Relaxed crystal structures

In10Sn6S21 (P1), relaxed in r2SCAN:
{"group": "P1", "cell": {"a": 3.888, "b": 15.815, "c": 28.009, "alpha": 84.3, "beta": 89.63, "gamma": 89.65}, "sites": [["In", "1a", 0, 0, 0], ["In", "1a", 0.0074, 0.0953, 0.6587], ["In", "1a", -0.0097, 0.7992, 0.5292], ["In", "1a", -0.0094, 0.4765, 0.2147], ["In", "1a", -0.006, 0.669, 0.6803], ["In", "1a", -0.0125, 0.7671, 0.3376], ["In", "1a", -0.0045, 0.8849, 0.1705], ["In", "1a", 0.0063, 0.9673, 0.8102], ["In", "1a", 0.4955, 0.0781, 0.1316], ["In", "1a", 0.4944, 0.5093, 0.093], ["In", "1a", 0.5039, 0.6477, 0.4455], ["In", "1a", 0.5074, 0.8569, 0.9194], ["In", "1a", 0.5109, 0.3023, 0.6273], ["In", "1a", 0.4928, 0.2627, 0.2477], ["In", "1a", 0.4978, 0.4785, 0.7197], ["In", "1a", 0.4779, 0.8824, 0.6696], ["In", "1a", 0.4974, 0.1217, 0.8914], ["In", "1a", 0.4762, 0.912, 0.418], ["In", "1a", 0.5019, 0.6884, 0.2041], ["In", "1a", 0.9974, 0.2955, 0.1254], ["Sn", "1a", -0.0102, 0.2859, 0.969], ["Sn", "1a", 0.1074, 0.7, 0.8115], ["Sn", "1a", 0.0305, 0.7405, 0.0346], ["Sn", "1a", 0.0086, 0.5289, 0.5557], ["Sn", "1a", 0.1114, 0.3059, 0.4969], ["Sn", "1a", 0.1176, 0.5772, 0.9457], ["Sn", "1a", 0.8258, 0.2081, 0.3928], ["Sn", "1a", 0.8179, 0.4439, 0.8572], ["Sn", "1a", 0.9743, 0.2581, 0.763], ["Sn", "1a", 0.956, 0.0312, 0.3088], ["Sn", "1a", 1.138, 0.0578, 0.5278], ["Sn", "1a", 0.992, 0.4565, 0.3588], ["S", "1a", -0.0047, 0.3742, 0.6802], ["S", "1a", -0.0215, 0.7909, 0.4327], ["S", "1a", -0.0193, 0.8105, 0.6219], ["S", "1a", -0.001, 0.0046, 0.094], ["S", "1a", -0.0034, 0.1919, 0.2024], ["S", "1a", -0.0008, 0.4214, 0.0613], ["S", "1a", 0.0053, 0.543, 0.4594], ["S", "1a", 0.0195, 0.2242, 0.586], ["S", "1a", 0.0195, 0.747, 0.9375], ["S", "1a", 0.4842, 0.3627, 0.7901], ["S", "1a", 0.4693, 0.1512, 0.3222], ["S", "1a", 0.4942, 0.3911, 0.9378], ["S", "1a", 0.4969, 0.1074, 0.9824], ["S", "1a", 0.5216, 0.1759, 0.481], ["S", "1a", 0.4876, 0.5511, 0.2537], ["S", "1a", 0.4909, 0.6885, 0.5316], ["S", "1a", 0.5003, 0.8834, 0.0092], ["S", "1a", 0.4972, 0.5824, 0.6455], ["S", "1a", 0.4837, 0.7444, 0.7264], ["S", "1a", 0.477, 0.913, 0.5102], ["S", "1a", 0.495, 0.977, 0.2045], ["S", "1a", 0.4929, 0.3866, 0.1722], ["S", "1a", 0.4953, 0.7966, 0.1341], ["S", "1a", 0.504, 0.0779, 0.8075], ["S", "1a", 0.4932, 0.0239, 0.6118], ["S", "1a", 0.5257, 0.5981, 0.8668], ["S", "1a", 0.5011, 0.853, 0.8283], ["S", "1a", 0.5004, 0.2194, 0.0876], ["S", "1a", 0.4912, 0.6604, 0.3557], ["S", "1a", 0.4875, 0.8846, 0.329], ["S", "1a", 0.4962, 0.3633, 0.398], ["S", "1a", 0.5118, 0.1797, 0.6948], ["S", "1a", 0.5035, 0.4097, 0.5517], ["S", "1a", 0.5143, 0.6212, 0.0191], ["S", "1a", 0.9676, 0.0211, 0.4046], ["S", "1a", 0.9934, 0.226, 0.8821], ["S", "1a", 0.9981, 0.5564, 0.7581], ["S", "1a", 0.99, 0.352, 0.2828], ["S", "1a", 0.9854, 0.5855, 0.1402], ["S", "1a", 0.9957, 0.7625, 0.2437], ["S", "1a", 0.9826, 0.9561, 0.7161], ["S", "1a", 0.999, 0.9753, 0.9071]]}

BiInS2 (P21/m), relaxed in r2SCAN:
{"group": "P2_1/m", "cell": {"a": 6.421, "b": 4.037, "c": 8.96, "beta": 111.79}, "sites": [["Bi", "2e", 0.1868, 0.25, 0.0176], ["In", "2e", 0.7523, 0.25, 0.4823], ["S", "2e", 0.1646, 0.25, 0.6796], ["S", "2e", 0.3224, 0.25, 0.3415]]}

LaInS3 (Pnma), relaxed in r2SCAN:
{"group": "Pnma", "cell": {"a": 8.061, "b": 4.034, "c": 13.656}, "sites": [["La", "4c", 0.0942, 0.25, 0.1692], ["In", "4c", 0.3387, 0.25, 0.9414], ["S", "4c", 0.1824, 0.25, 0.783], ["S", "4c", 0.3491, 0.25, 0.5118], ["S", "4c", 0.4756, 0.25, 0.1151]]}

BaSn2S5 (Pccn), relaxed in r2SCAN:
{"group": "Pccn", "cell": {"a": 6.701, "b": 10.754, "c": 11.558}, "sites": [["Ba", "4c", 0.25, 0.25, 0.1993], ["Sn", "8e", 0.2466, 0.5592, 0.4731], ["S", "4d", 0.25, 0.75, 0.3488], ["S", "8e", 0.0496, 0.5274, 0.648], ["S", "8e", 0.0708, 0.1341, 0.4357]]}
